Monoclinic Hf2TeSe7 from first principles

This crystal was derived from HfTe4 (P4/mcc; itself a constructed crystal) by replacing 87.5% of the Te by Se in an ordered pattern.

The DFT code relaxed the cell in r2SCAN, with the DFT code's soft PAW datasets, plane waves to 500 eV, Gaussian smearing of 0.1 eV. A copy was also relaxed with PBEsol and the machine-learned potential PET-OMAD-S.

Computing times, on virtual CPUs of a shared AMD EPYC server
Method | k-points | One run
r2SCAN | 5×5×4 | 2.1 min on 1 CPU
PBEsol | 5×5×4 | 73 s on 1 CPU
r2SCAN+SOC | 5×5×4 | 92 s on 4 CPUs
HSE06 | 5×5×4 | 94 s on 6 CPUs
PET-OMAD-S | n/a | under 1 s on 1 CPU
One run is the wall time to compute the 10-atom cell from scratch, at fixed geometry with those k-points, plus any analysis of its bands, orbitals and charges, which differs between methods.

The density of states is a broadened average over interpolated bands, and can be 20% or more from the value at the Fermi level itself.

The crystal is monoclinic (Pm). Its primitive cell in extended XYZ format, in Å:
10
Lattice="6.1837 -0.0764 0 -0.0763 5.974 0 0 0 6.9739" pbc="T T T"
Se 0.69 1.99 0
Se 5.321 3.858 0
Se 4.064 0.634 0
Se 1.942 5.188 0
Se 0.78 4.044 3.487
Se 5.464 1.935 3.487
Se 4.08 5.108 3.487
Te 2.183 0.87 3.487
Hf 6.06 5.879 1.73
Hf 6.06 5.879 5.244

Formation energy (eV/atom): r2SCAN gives −0.819, PBEsol gives −0.751, PET-OMAD-S gives −0.788
Volume per atom (Å³): r2SCAN gives 25.76, PBEsol gives 24.49, PET-OMAD-S gives 24.48
Bulk modulus (GPa): r2SCAN gives 42, PBEsol gives 36, PET-OMAD-S gives 42
Density of states within 0.4 eV of E_F (states/eV per atom): r2SCAN gives 0.12, PBEsol gives 0.20
Shear modulus (GPa): r2SCAN gives 32, PBEsol gives 32, PET-OMAD-S gives 34
Debye temperature from elasticity (K): r2SCAN gives 242, PBEsol gives 240, PET-OMAD-S gives 247

It has no band gap in r2SCAN, and the states at the Fermi level are mainly Se p and Hf d. It has none in HSE06 either.

At 0 K, PBEsol finds no imaginary vibration at the zone centre.